Relaxed structures: Fm-3m RbF(100) on R-3m Ba3V2O8(01-12)

6 cells of RbF(100) on 2 of Ba3V2O8(01-12), with [011] along [01-1-1]; the film is strained by −0.9% and −3.0% in the plane and +1.1% along its normal. The learned potential PET-MAD placed the film on the substrate, for up to three pairs of terminations. DFT then relaxed up to 6 Å on each side of the interface, with the rest of the substrate held and the rest of the film rigid, and the same atoms of each slab alone.

The strained slab of Fm-3m RbF(100) alone (42 F and 42 Rb atoms), relaxed in r2SCAN+rVV10:
84
Lattice="0 7.8337 0 -11.5015 0 0 0 0 30.24" pbc="T T F"
Rb -8.21 3.097 6.642
Rb -4.376 3.097 6.642
Rb -0.542 3.097 6.642
Rb -8.21 7.014 6.642
Rb -4.376 7.014 6.642
Rb -0.542 7.014 6.642
F -10.127 1.139 6.703
F -6.293 1.139 6.703
F -2.459 1.139 6.703
F -10.127 5.056 6.703
F -6.293 5.056 6.703
F -2.459 5.056 6.703
F -8.21 3.098 9.45
F -4.377 3.098 9.45
F -0.543 3.098 9.45
F -8.21 7.015 9.45
F -4.377 7.015 9.45
F -0.543 7.015 9.45
Rb -10.127 1.139 9.48
Rb -6.293 1.139 9.48
Rb -2.459 1.139 9.48
Rb -10.127 5.056 9.48
Rb -6.293 5.056 9.48
Rb -2.459 5.056 9.48
F -10.126 1.138 12.297
F -6.292 1.138 12.297
F -2.458 1.138 12.297
Rb -8.209 3.096 12.297
Rb -4.375 3.096 12.297
Rb -0.542 3.096 12.297
F -10.126 5.055 12.297
F -6.292 5.055 12.297
F -2.458 5.055 12.297
Rb -8.209 7.013 12.297
Rb -4.375 7.013 12.297
Rb -0.542 7.013 12.297
Rb -10.126 1.138 15.121
Rb -6.292 1.138 15.121
Rb -2.458 1.138 15.121
F -8.209 3.096 15.121
F -4.375 3.096 15.121
F -0.542 3.096 15.121
Rb -10.126 5.055 15.121
Rb -6.292 5.055 15.121
Rb -2.458 5.055 15.121
F -8.209 7.013 15.121
F -4.375 7.013 15.121
F -0.542 7.013 15.121
F -10.126 1.138 17.944
F -6.292 1.138 17.944
F -2.458 1.138 17.944
Rb -8.209 3.096 17.944
Rb -4.375 3.096 17.944
Rb -0.542 3.096 17.944
F -10.126 5.055 17.944
F -6.292 5.055 17.944
F -2.458 5.055 17.944
Rb -8.209 7.013 17.944
Rb -4.375 7.013 17.944
Rb -0.542 7.013 17.944
Rb -10.118 1.146 20.762
Rb -6.284 1.146 20.762
Rb -2.45 1.146 20.762
F -8.204 3.104 20.796
F -4.371 3.104 20.796
F -0.537 3.104 20.796
Rb -10.118 5.063 20.762
Rb -6.284 5.063 20.762
Rb -2.45 5.063 20.762
F -8.204 7.021 20.796
F -4.371 7.021 20.796
F -0.537 7.021 20.796
F -10.127 1.139 23.537
F -6.293 1.139 23.537
F -2.459 1.139 23.537
F -10.127 5.056 23.537
F -6.293 5.056 23.537
F -2.459 5.056 23.537
Rb -8.209 3.098 23.598
Rb -4.375 3.098 23.598
Rb -0.542 3.098 23.598
Rb -8.209 7.015 23.598
Rb -4.375 7.015 23.598
Rb -0.542 7.015 23.598
